Relaxed structures from a DFT study of B at the Σ5 (210)[001] symmetric tilt grain boundary in bcc W

They can include metastable forms and reference structures, such as a clean host or a free molecule. Learned potentials proposed many of the starting structures, and made any amorphous part.

A periodic cell (1 B and 145 W atoms), relaxed in r2SCAN with the first 21 atoms held:
146
Lattice="12.676 0 0 0 7.0861 0 0 0 26.4684" pbc="T T T"
W 3.169 1.642 0
W 10.769 1.749 0.143
W 0.669 1.755 0.319
W 5.544 4.136 1.034
W 2.366 4.169 1.057
W 8.754 4.179 1.052
W 11.907 4.211 1.064
W 7.132 6.47 1.429
W 4.016 6.428 1.463
W 10.299 6.393 1.517
W 0.834 6.362 1.565
W 5.504 6.362 24.903
W 2.322 6.428 25.006
W 8.715 6.393 24.951
W 11.882 6.47 25.039
W 0.794 4.136 25.435
W 3.972 4.169 25.412
W 7.107 4.211 25.404
W 10.26 4.179 25.416
W 5.669 1.755 26.15
W 8.245 1.749 26.325
W 5.561 1.414 2.305
W 8.785 1.382 2.4
W 11.905 1.345 2.527
W 2.387 1.361 2.492
W 0.802 3.484 3.14
W 3.968 3.499 3.106
W 7.16 3.503 3.095
W 10.338 3.497 3.121
W 5.572 5.646 3.724
W 2.399 5.623 3.783
W 8.736 5.636 3.757
W 11.905 5.619 3.799
W 0.814 0.62 4.537
W 3.993 0.628 4.497
W 7.149 0.631 4.47
W 10.314 0.627 4.521
W 5.569 2.754 5.2
W 8.733 2.753 5.222
W 2.398 2.751 5.252
W 11.904 2.754 5.269
W 0.813 4.875 5.929
W 3.983 4.871 5.897
W 7.149 4.875 5.896
W 10.318 4.874 5.91
W 5.564 6.979 6.614
W 8.73 6.976 6.631
W 2.403 6.976 6.656
W 11.9 6.977 6.668
W 3.983 1.997 7.348
W 7.147 1.987 7.333
W 0.811 1.999 7.359
W 10.313 1.998 7.359
W 2.399 4.124 8.038
W 5.559 4.118 7.998
W 8.735 4.12 8.008
W 11.9 4.125 8.05
W 0.811 6.249 8.789
W 3.977 6.245 8.763
W 7.146 6.245 8.761
W 10.319 6.245 8.776
W 2.389 1.242 9.533
W 5.561 1.214 9.509
W 8.728 1.213 9.516
W 11.904 1.242 9.544
W 0.809 3.394 10.115
W 3.984 3.387 10.108
W 7.141 3.363 10.06
W 10.303 3.39 10.116
W 5.579 5.491 10.841
W 2.41 5.528 10.902
W 8.709 5.489 10.854
W 11.913 5.529 10.918
W 0.801 0.518 11.825
W 4.011 0.481 11.779
W 10.265 0.476 11.789
W 5.547 2.689 12.143
W 8.711 2.685 12.146
W 2.391 2.875 12.169
W 11.876 2.881 12.172
B 7.132 4.372 12.169
W 7.128 0.242 12.596
W 5.483 5.287 13.512
W 8.753 5.29 13.531
W 2.268 5.359 13.457
W 11.888 5.359 13.47
W 3.945 3.048 14.234
W 10.287 3.044 14.239
W 7.118 3.095 14.239
W 0.776 3.015 14.25
W 2.357 0.861 14.76
W 5.515 0.905 14.785
W 8.716 0.905 14.791
W 11.875 0.864 14.773
W 0.769 5.842 15.621
W 3.922 5.874 15.588
W 7.111 5.888 15.572
W 10.296 5.874 15.614
W 2.35 3.708 16.316
W 5.522 3.726 16.311
W 8.703 3.723 16.317
W 11.869 3.707 16.322
W 0.772 1.555 16.987
W 3.935 1.566 16.975
W 7.111 1.58 16.966
W 10.286 1.566 16.985
W 2.353 6.524 17.701
W 5.521 6.534 17.689
W 8.699 6.534 17.695
W 11.868 6.522 17.711
W 0.772 4.381 18.448
W 3.937 4.393 18.42
W 7.111 4.397 18.413
W 10.284 4.391 18.434
W 2.349 2.243 19.114
W 5.52 2.247 19.1
W 8.699 2.248 19.107
W 11.866 2.244 19.121
W 3.931 0.109 19.829
W 7.113 0.115 19.811
W 10.288 0.112 19.845
W 0.768 0.111 19.86
W 5.522 5.07 20.541
W 2.35 5.068 20.564
W 8.698 5.073 20.551
W 11.865 5.068 20.573
W 3.935 2.93 21.218
W 7.11 2.933 21.202
W 10.28 2.93 21.241
W 0.768 2.927 21.261
W 5.522 0.773 21.925
W 8.702 0.777 21.944
W 2.341 0.777 21.97
W 11.864 0.782 21.992
W 3.935 5.744 22.7
W 7.109 5.743 22.681
W 10.281 5.755 22.723
W 0.766 5.762 22.751
W 2.365 3.6 23.346
W 5.536 3.584 23.32
W 8.677 3.599 23.332
W 11.855 3.602 23.356
W 7.109 1.424 23.938
W 3.953 1.438 23.975
W 10.224 1.453 24.066
W 0.774 1.476 24.168

A periodic cell (146 W atoms), relaxed in r2SCAN with the first 21 atoms held:
146
Lattice="12.676 0 0 0 7.0861 0 0 0 26.4684" pbc="T T T"
W 3.169 1.642 0
W 10.769 1.749 0.143
W 0.669 1.755 0.319
W 5.544 4.136 1.034
W 2.366 4.169 1.057
W 8.754 4.179 1.052
W 11.907 4.211 1.064
W 7.132 6.47 1.429
W 4.016 6.428 1.463
W 10.299 6.393 1.517
W 0.834 6.362 1.565
W 5.504 6.362 24.903
W 2.322 6.428 25.006
W 8.715 6.393 24.951
W 11.882 6.47 25.039
W 0.794 4.136 25.435
W 3.972 4.169 25.412
W 7.107 4.211 25.404
W 10.26 4.179 25.416
W 5.669 1.755 26.15
W 8.245 1.749 26.325
W 5.563 1.444 2.296
W 8.789 1.417 2.396
W 2.386 1.397 2.486
W 11.905 1.381 2.522
W 0.803 3.531 3.139
W 3.969 3.547 3.105
W 10.34 3.545 3.122
W 7.162 3.55 3.093
W 5.573 5.703 3.705
W 8.74 5.695 3.743
W 2.399 5.682 3.768
W 11.907 5.678 3.787
W 0.814 0.696 4.534
W 3.993 0.701 4.483
W 7.153 0.707 4.458
W 10.318 0.7 4.513
W 2.398 2.837 5.24
W 5.569 2.841 5.184
W 8.74 2.84 5.209
W 11.906 2.84 5.263
W 0.815 4.968 5.917
W 3.985 4.968 5.884
W 7.154 4.971 5.872
W 10.322 4.97 5.903
W 5.569 0.006 6.58
W 8.737 0.004 6.604
W 2.399 7.084 6.63
W 11.907 7.083 6.655
W 3.983 2.118 7.332
W 7.152 2.121 7.318
W 0.813 2.117 7.364
W 10.321 2.12 7.351
W 2.402 4.25 8.024
W 5.568 4.249 7.972
W 8.736 4.252 7.996
W 11.906 4.248 8.051
W 3.98 6.389 8.721
W 7.152 6.393 8.701
W 0.813 6.382 8.775
W 10.33 6.387 8.752
W 5.567 1.411 9.448
W 2.398 1.395 9.491
W 8.734 1.406 9.469
W 11.906 1.385 9.53
W 0.821 3.538 10.14
W 3.999 3.544 10.111
W 10.305 3.541 10.129
W 7.136 3.558 10.097
W 5.564 5.708 10.711
W 2.446 5.674 10.832
W 8.719 5.691 10.752
W 11.901 5.644 10.94
W 3.957 0.697 11.715
W 7.169 0.727 11.677
W 0.79 0.62 11.806
W 10.352 0.659 11.775
W 2.414 2.912 12.181
W 5.564 2.879 12.171
W 8.702 2.924 12.178
W 11.882 2.955 12.201
W 6.985 5.337 12.921
W 4.404 5.345 13.085
W 9.482 5.448 13.242
W 1.882 5.35 13.366
W 11.986 5.333 13.553
W 0.768 2.881 14.298
W 3.922 2.918 14.285
W 10.308 2.918 14.29
W 7.132 2.953 14.268
W 5.543 0.616 14.661
W 2.379 0.695 14.746
W 8.659 0.664 14.697
W 11.846 0.728 14.796
W 7.114 5.646 15.535
W 3.884 5.672 15.627
W 10.288 5.694 15.722
W 0.768 5.707 15.754
W 5.514 3.539 16.327
W 8.706 3.542 16.339
W 2.334 3.544 16.356
W 11.87 3.558 16.372
W 7.101 1.387 16.94
W 0.767 1.41 17.02
W 3.934 1.394 16.974
W 10.275 1.408 17.002
W 2.356 6.389 17.745
W 5.521 6.382 17.692
W 8.681 6.389 17.717
W 11.86 6.393 17.768
W 3.933 4.25 18.442
W 7.105 4.249 18.419
W 0.767 4.249 18.495
W 10.276 4.252 18.475
W 2.351 2.119 19.135
W 5.52 2.118 19.105
W 8.689 2.121 19.118
W 11.859 2.122 19.151
W 3.936 7.085 19.836
W 7.104 7.083 19.814
W 0.767 0.006 19.888
W 10.275 0.005 19.865
W 2.352 4.969 20.584
W 5.521 4.968 20.551
W 8.69 4.971 20.566
W 11.86 4.972 20.598
W 3.937 2.837 21.228
W 7.105 2.84 21.206
W 0.767 2.841 21.284
W 10.271 2.84 21.26
W 5.521 0.696 21.933
W 2.343 0.702 21.985
W 8.694 0.7 21.956
W 11.86 0.708 22.01
W 3.939 5.683 22.701
W 7.106 5.678 22.681
W 10.275 5.694 22.727
W 0.767 5.704 22.763
W 5.536 3.531 23.329
W 8.674 3.545 23.346
W 2.368 3.548 23.363
W 11.852 3.55 23.375
W 7.107 1.381 23.946
W 3.952 1.398 23.982
W 10.224 1.416 24.073
W 0.774 1.444 24.172

A periodic cell (1 B and 145 W atoms), relaxed in r2SCAN with the first 21 atoms held:
146
Lattice="12.676 0 0 0 7.0861 0 0 0 26.4684" pbc="T T T"
W 3.169 1.642 0
W 10.769 1.749 0.143
W 0.669 1.755 0.319
W 5.544 4.136 1.034
W 2.366 4.169 1.057
W 8.754 4.179 1.052
W 11.907 4.211 1.064
W 7.132 6.47 1.429
W 4.016 6.428 1.463
W 10.299 6.393 1.517
W 0.834 6.362 1.565
W 5.504 6.362 24.903
W 2.322 6.428 25.006
W 8.715 6.393 24.951
W 11.882 6.47 25.039
W 0.794 4.136 25.435
W 3.972 4.169 25.412
W 7.107 4.211 25.404
W 10.26 4.179 25.416
W 5.669 1.755 26.15
W 8.245 1.749 26.325
W 5.56 1.414 2.306
W 8.78 1.383 2.4
W 11.901 1.347 2.528
W 2.383 1.362 2.492
W 0.799 3.486 3.138
W 3.966 3.501 3.109
W 7.157 3.502 3.093
W 10.335 3.498 3.124
W 5.567 5.647 3.723
W 2.395 5.624 3.78
W 8.732 5.638 3.761
W 11.899 5.62 3.799
W 0.808 0.624 4.538
W 3.99 0.626 4.492
W 7.146 0.636 4.475
W 10.306 0.625 4.518
W 2.394 2.752 5.247
W 5.564 2.756 5.201
W 8.73 2.756 5.226
W 11.895 2.756 5.269
W 0.804 4.875 5.921
W 3.98 4.876 5.904
W 7.145 4.875 5.889
W 10.308 4.879 5.918
W 2.392 6.975 6.646
W 5.566 6.981 6.614
W 8.719 6.983 6.642
W 11.89 6.98 6.668
W 3.977 1.989 7.339
W 7.14 2.001 7.344
W 0.803 1.998 7.365
W 10.304 2.004 7.352
W 2.382 4.122 8.018
W 5.563 4.121 7.998
W 8.72 4.127 8.028
W 11.89 4.128 8.049
W 0.794 6.249 8.778
W 3.973 6.248 8.767
W 7.141 6.248 8.759
W 10.302 6.252 8.784
W 2.383 1.216 9.524
W 5.557 1.218 9.507
W 8.723 1.246 9.527
W 11.881 1.246 9.543
W 0.803 3.392 10.117
W 3.969 3.365 10.063
W 7.125 3.393 10.106
W 10.299 3.398 10.111
W 5.532 5.493 10.847
W 2.398 5.493 10.852
W 8.706 5.533 10.898
W 11.879 5.532 10.917
W 0.836 0.48 11.79
W 7.091 0.485 11.779
W 10.298 0.523 11.822
W 2.381 2.691 12.148
W 5.546 2.692 12.143
W 8.704 2.877 12.166
W 11.895 2.886 12.172
B 3.963 4.376 12.171
W 3.962 0.242 12.597
W 2.328 5.292 13.526
W 5.594 5.294 13.52
W 8.798 5.36 13.453
W 11.848 5.365 13.471
W 0.791 3.047 14.241
W 10.302 3.019 14.248
W 3.96 3.097 14.241
W 7.133 3.052 14.231
W 2.359 0.908 14.794
W 5.559 0.91 14.783
W 8.718 0.863 14.757
W 11.878 0.869 14.771
W 10.301 5.846 15.62
W 0.777 5.877 15.609
W 3.959 5.891 15.576
W 7.149 5.878 15.59
W 2.367 3.729 16.32
W 5.546 3.728 16.312
W 8.719 3.71 16.311
W 11.877 3.712 16.322
W 0.782 1.57 16.987
W 3.951 1.584 16.972
W 7.128 1.57 16.97
W 10.298 1.559 16.983
W 2.364 6.538 17.701
W 5.54 6.538 17.688
W 8.713 6.527 17.695
W 11.877 6.527 17.709
W 0.784 4.395 18.439
W 3.951 4.401 18.42
W 7.125 4.395 18.414
W 10.296 4.386 18.441
W 5.535 2.25 19.1
W 8.711 2.246 19.106
W 11.874 2.247 19.121
W 2.36 2.251 19.114
W 3.941 0.119 19.821
W 7.122 0.112 19.818
W 10.299 0.112 19.845
W 0.778 0.117 19.859
W 5.532 5.073 20.541
W 2.359 5.074 20.561
W 8.707 5.072 20.553
W 11.874 5.072 20.573
W 3.943 2.934 21.217
W 7.118 2.934 21.202
W 10.288 2.928 21.243
W 0.776 2.934 21.259
W 5.527 0.775 21.925
W 8.709 0.777 21.945
W 2.348 0.781 21.968
W 11.87 0.784 21.992
W 3.94 5.749 22.696
W 7.115 5.743 22.685
W 10.288 5.756 22.72
W 0.772 5.765 22.754
W 2.369 3.602 23.345
W 5.539 3.586 23.319
W 8.682 3.599 23.332
W 11.859 3.604 23.355
W 7.112 1.425 23.937
W 3.954 1.439 23.976
W 10.228 1.454 24.066
W 0.778 1.478 24.168

A periodic cell (1 B and 146 W atoms), relaxed in r2SCAN with the first 21 atoms held:
147
Lattice="12.676 0 0 0 7.0861 0 0 0 26.4684" pbc="T T T"
W 3.169 1.642 0
W 10.769 1.749 0.143
W 0.669 1.755 0.319
W 5.544 4.136 1.034
W 2.366 4.169 1.057
W 8.754 4.179 1.052
W 11.907 4.211 1.064
W 7.132 6.47 1.429
W 4.016 6.428 1.463
W 10.299 6.393 1.517
W 0.834 6.362 1.565
W 5.504 6.362 24.903
W 2.322 6.428 25.006
W 8.715 6.393 24.951
W 11.882 6.47 25.039
W 0.794 4.136 25.435
W 3.972 4.169 25.412
W 7.107 4.211 25.404
W 10.26 4.179 25.416
W 5.669 1.755 26.15
W 8.245 1.749 26.325
W 5.56 1.434 2.296
W 8.783 1.405 2.391
W 2.384 1.383 2.483
W 11.902 1.368 2.518
W 0.8 3.514 3.134
W 3.965 3.529 3.101
W 7.157 3.535 3.087
W 10.336 3.527 3.115
W 5.566 5.684 3.705
W 8.733 5.676 3.738
W 2.395 5.661 3.765
W 11.903 5.657 3.78
W 0.81 0.668 4.526
W 3.987 0.676 4.482
W 7.144 0.684 4.455
W 10.31 0.674 4.505
W 2.394 2.808 5.232
W 5.562 2.812 5.183
W 8.73 2.811 5.201
W 11.899 2.81 5.249
W 0.808 4.934 5.911
W 3.98 4.935 5.88
W 7.142 4.941 5.869
W 10.31 4.937 5.891
W 2.396 7.043 6.627
W 11.895 7.043 6.636
W 5.557 7.056 6.581
W 8.723 7.055 6.596
W 0.805 2.063 7.34
W 3.975 2.078 7.327
W 7.139 2.085 7.312
W 10.307 2.078 7.335
W 2.396 4.204 8.013
W 5.557 4.208 7.979
W 8.721 4.208 7.985
W 11.888 4.204 8.02
W 3.967 6.341 8.729
W 10.311 6.343 8.734
W 7.136 6.352 8.701
W 0.803 6.325 8.775
W 2.392 1.316 9.49
W 11.884 1.316 9.494
W 5.556 1.363 9.453
W 8.715 1.362 9.459
W 0.798 3.44 10.064
W 3.978 3.491 10.105
W 7.133 3.519 10.094
W 10.292 3.49 10.108
W 5.546 5.653 10.731
W 8.722 5.652 10.731
W 2.382 5.579 10.885
W 11.887 5.58 10.887
W 3.93 0.616 11.749
W 7.135 0.703 11.671
W 0.794 0.58 11.816
W 10.336 0.62 11.755
B 0.793 4.385 12.117
W 2.398 2.805 12.168
W 11.864 2.806 12.169
W 5.551 2.868 12.169
W 8.709 2.877 12.17
W 7.125 5.295 12.89
W 4.637 5.434 13.22
W 9.611 5.449 13.222
W 2.152 5.406 13.584
W 12.096 5.406 13.579
W 0.787 2.976 14.263
W 3.934 2.972 14.279
W 7.125 2.969 14.265
W 10.315 2.976 14.277
W 5.572 0.676 14.694
W 8.674 0.679 14.696
W 2.397 0.788 14.793
W 11.845 0.789 14.795
W 7.121 5.681 15.525
W 3.93 5.741 15.723
W 10.309 5.742 15.725
W 0.781 5.784 15.782
W 5.524 3.584 16.333
W 8.716 3.584 16.335
W 2.349 3.61 16.362
W 11.887 3.611 16.365
W 7.118 1.426 16.948
W 0.778 1.476 17.014
W 3.949 1.456 16.999
W 10.286 1.457 17.002
W 5.542 6.426 17.716
W 8.695 6.427 17.719
W 2.365 6.441 17.778
W 11.867 6.441 17.781
W 7.118 4.285 18.421
W 0.776 4.294 18.501
W 3.944 4.29 18.466
W 10.288 4.291 18.474
W 2.359 2.162 19.145
W 5.531 2.155 19.114
W 8.701 2.157 19.119
W 11.867 2.163 19.149
W 7.119 0.029 19.824
W 0.771 0.045 19.898
W 3.946 0.037 19.854
W 10.283 0.039 19.869
W 2.358 5.001 20.594
W 5.531 4.998 20.56
W 8.7 5 20.57
W 11.867 5.002 20.603
W 3.944 2.865 21.238
W 7.114 2.868 21.21
W 0.772 2.87 21.288
W 10.279 2.866 21.261
W 5.529 0.72 21.94
W 2.347 0.726 21.991
W 8.701 0.724 21.959
W 11.864 0.732 22.013
W 3.944 5.702 22.708
W 7.113 5.698 22.689
W 10.28 5.713 22.73
W 0.77 5.723 22.769
W 5.54 3.546 23.332
W 8.678 3.561 23.345
W 2.37 3.563 23.365
W 11.855 3.567 23.375
W 7.111 1.395 23.947
W 3.955 1.409 23.986
W 10.226 1.426 24.075
W 0.775 1.455 24.174

A periodic cell (1 B and 146 W atoms), relaxed in r2SCAN with the first 21 atoms held:
147
Lattice="12.676 0 0 0 7.0861 0 0 0 26.4684" pbc="T T T"
W 3.169 1.642 0
W 10.769 1.749 0.143
W 0.669 1.755 0.319
W 5.544 4.136 1.034
W 2.366 4.169 1.057
W 8.754 4.179 1.052
W 11.907 4.211 1.064
W 7.132 6.47 1.429
W 4.016 6.428 1.463
W 10.299 6.393 1.517
W 0.834 6.362 1.565
W 5.504 6.362 24.903
W 2.322 6.428 25.006
W 8.715 6.393 24.951
W 11.882 6.47 25.039
W 0.794 4.136 25.435
W 3.972 4.169 25.412
W 7.107 4.211 25.404
W 10.26 4.179 25.416
W 5.669 1.755 26.15
W 8.245 1.749 26.325
W 5.562 1.434 2.296
W 8.784 1.405 2.393
W 2.385 1.385 2.482
W 11.901 1.369 2.518
W 0.798 3.515 3.131
W 3.968 3.532 3.099
W 7.158 3.533 3.089
W 10.335 3.528 3.118
W 5.57 5.684 3.706
W 8.733 5.675 3.742
W 2.396 5.663 3.76
W 11.898 5.659 3.78
W 0.807 0.671 4.523
W 3.992 0.678 4.477
W 7.148 0.683 4.46
W 10.307 0.673 4.508
W 2.394 2.81 5.226
W 5.566 2.812 5.183
W 8.731 2.811 5.208
W 11.896 2.811 5.248
W 0.808 4.938 5.902
W 3.983 4.94 5.878
W 7.145 4.938 5.871
W 10.31 4.936 5.9
W 8.722 7.048 6.612
W 11.89 7.045 6.637
W 2.395 7.053 6.61
W 5.57 7.057 6.582
W 0.804 2.078 7.342
W 3.979 2.085 7.319
W 7.144 2.081 7.321
W 10.306 2.066 7.334
W 2.394 4.21 7.995
W 5.56 4.208 7.978
W 8.719 4.206 8.003
W 11.899 4.206 8.021
W 0.797 6.344 8.739
W 7.146 6.343 8.722
W 3.977 6.353 8.707
W 10.306 6.326 8.77
W 8.716 1.318 9.484
W 11.895 1.318 9.495
W 2.392 1.363 9.463
W 5.556 1.364 9.454
W 10.305 3.443 10.062
W 0.811 3.492 10.112
W 3.971 3.519 10.096
W 7.127 3.493 10.1
W 2.382 5.655 10.736
W 5.561 5.654 10.729
W 8.722 5.581 10.88
W 11.892 5.583 10.889
W 7.17 0.625 11.743
W 3.973 0.704 11.677
W 0.764 0.618 11.758
W 10.303 0.584 11.813
B 10.303 4.386 12.117
W 8.697 2.808 12.165
W 11.908 2.808 12.169
W 2.387 2.87 12.172
W 5.545 2.879 12.168
W 3.964 5.294 12.891
W 1.474 5.43 13.224
W 6.449 5.46 13.218
W 8.932 5.409 13.576
W 11.664 5.407 13.584
W 0.768 2.971 14.282
W 3.956 2.969 14.266
W 7.148 2.983 14.274
W 10.297 2.979 14.261
W 2.403 0.68 14.698
W 5.504 0.685 14.695
W 8.677 0.79 14.783
W 11.906 0.793 14.8
W 3.949 5.683 15.527
W 0.764 5.745 15.725
W 7.141 5.745 15.72
W 10.293 5.787 15.78
W 2.355 3.587 16.339
W 5.545 3.587 16.332
W 8.722 3.612 16.357
W 11.861 3.615 16.364
W 3.945 1.428 16.953
W 0.784 1.459 17.008
W 7.115 1.46 16.99
W 10.293 1.479 17.009
W 2.371 6.428 17.726
W 5.521 6.43 17.715
W 8.701 6.445 17.769
W 11.881 6.443 17.782
W 3.944 4.288 18.427
W 0.779 4.293 18.481
W 7.118 4.293 18.458
W 10.291 4.298 18.495
W 2.361 2.159 19.128
W 5.525 2.158 19.113
W 8.702 2.164 19.135
W 11.874 2.166 19.149
W 3.936 0.032 19.833
W 7.108 0.038 19.843
W 0.783 0.043 19.883
W 10.294 0.046 19.883
W 2.359 5 20.581
W 5.524 5 20.56
W 8.701 5.005 20.582
W 11.874 5.005 20.603
W 3.94 2.868 21.226
W 7.11 2.868 21.221
W 0.777 2.869 21.279
W 10.284 2.87 21.27
W 5.521 0.722 21.94
W 2.35 0.728 21.982
W 8.703 0.725 21.966
W 11.872 0.734 22.012
W 3.939 5.703 22.704
W 7.109 5.699 22.692
W 10.285 5.716 22.738
W 0.775 5.724 22.762
W 5.537 3.548 23.331
W 8.678 3.562 23.35
W 2.371 3.564 23.36
W 11.859 3.568 23.375
W 7.11 1.394 23.949
W 3.953 1.411 23.983
W 10.23 1.428 24.077
W 0.778 1.455 24.173

A periodic cell (146 W atoms), relaxed in r2SCAN with the first 21 atoms held:
146
Lattice="12.676 0 0 0 7.0861 0 0 0 26.4684" pbc="T T T"
W 3.169 1.642 0
W 10.769 1.749 0.143
W 0.669 1.755 0.319
W 5.544 4.136 1.034
W 2.366 4.169 1.057
W 8.754 4.179 1.052
W 11.907 4.211 1.064
W 7.132 6.47 1.429
W 4.016 6.428 1.463
W 10.299 6.393 1.517
W 0.834 6.362 1.565
W 5.504 6.362 24.903
W 2.322 6.428 25.006
W 8.715 6.393 24.951
W 11.882 6.47 25.039
W 0.794 4.136 25.435
W 3.972 4.169 25.412
W 7.107 4.211 25.404
W 10.26 4.179 25.416
W 5.669 1.755 26.15
W 8.245 1.749 26.325
W 5.56 1.444 2.297
W 8.784 1.417 2.396
W 2.381 1.397 2.486
W 11.899 1.382 2.522
W 0.796 3.532 3.137
W 3.965 3.547 3.104
W 10.333 3.546 3.124
W 7.157 3.552 3.095
W 5.566 5.704 3.706
W 8.731 5.696 3.745
W 2.391 5.682 3.764
W 11.896 5.679 3.787
W 0.802 0.697 4.531
W 3.986 0.701 4.481
W 7.145 0.708 4.461
W 10.306 0.702 4.516
W 2.386 2.838 5.234
W 5.561 2.841 5.184
W 8.729 2.841 5.216
W 11.892 2.841 5.262
W 0.799 4.97 5.913
W 3.974 4.97 5.88
W 7.143 4.971 5.876
W 10.306 4.971 5.906
W 2.384 0.002 6.619
W 5.561 0.007 6.58
W 8.722 0.003 6.615
W 11.884 7.084 6.655
W 3.969 2.12 7.324
W 7.138 2.122 7.326
W 0.794 2.12 7.358
W 10.302 2.121 7.356
W 5.553 4.25 7.971
W 2.382 4.252 8.006
W 8.716 4.252 8.014
W 11.884 4.25 8.051
W 3.965 6.393 8.707
W 7.138 6.391 8.714
W 0.784 6.389 8.758
W 10.301 6.384 8.769
W 5.549 1.412 9.449
W 2.377 1.406 9.474
W 8.714 1.398 9.486
W 11.879 1.386 9.53
W 0.803 3.542 10.134
W 7.11 3.549 10.107
W 10.287 3.54 10.137
W 3.972 3.556 10.101
W 5.545 5.708 10.709
W 2.392 5.692 10.761
W 8.666 5.676 10.822
W 11.885 5.646 10.941
W 3.942 0.723 11.682
W 7.151 0.705 11.711
W 10.315 0.624 11.801
W 0.755 0.656 11.78
W 2.399 2.911 12.179
W 5.537 2.884 12.172
W 8.685 2.927 12.181
W 11.891 2.952 12.201
W 4.114 5.331 12.934
W 6.696 5.366 13.069
W 1.609 5.42 13.246
W 9.208 5.371 13.36
W 11.777 5.333 13.553
W 0.774 2.91 14.295
W 3.949 2.948 14.271
W 7.159 2.929 14.282
W 10.313 2.887 14.294
W 5.534 0.616 14.664
W 2.414 0.665 14.702
W 8.693 0.696 14.738
W 11.902 0.728 14.796
W 3.946 5.648 15.543
W 7.181 5.672 15.621
W 0.781 5.694 15.722
W 10.303 5.706 15.753
W 2.362 3.541 16.344
W 5.552 3.54 16.328
W 8.736 3.545 16.352
W 11.876 3.558 16.372
W 3.959 1.386 16.948
W 0.792 1.406 17.008
W 7.126 1.396 16.966
W 10.301 1.411 17.014
W 2.382 6.387 17.725
W 5.54 6.382 17.693
W 8.707 6.391 17.737
W 11.886 6.393 17.768
W 3.955 4.249 18.427
W 7.127 4.25 18.434
W 0.79 4.251 18.482
W 10.298 4.251 18.488
W 2.37 2.12 19.127
W 5.535 2.118 19.105
W 8.709 2.119 19.127
W 11.881 2.122 19.151
W 3.949 7.083 19.824
W 7.117 7.084 19.826
W 0.789 0.006 19.88
W 10.297 0.005 19.873
W 2.367 4.969 20.577
W 5.533 4.967 20.551
W 8.706 4.971 20.572
W 11.879 4.971 20.598
W 3.948 2.838 21.223
W 7.116 2.839 21.212
W 0.782 2.84 21.279
W 10.287 2.84 21.266
W 5.529 0.696 21.933
W 2.355 0.702 21.98
W 8.706 0.699 21.961
W 11.874 0.707 22.01
W 3.946 5.683 22.697
W 7.113 5.678 22.684
W 10.287 5.694 22.731
W 0.778 5.704 22.759
W 5.541 3.531 23.33
W 8.68 3.545 23.348
W 2.375 3.547 23.361
W 11.861 3.55 23.376
W 7.112 1.381 23.946
W 3.957 1.397 23.982
W 10.231 1.416 24.075
W 0.782 1.444 24.17
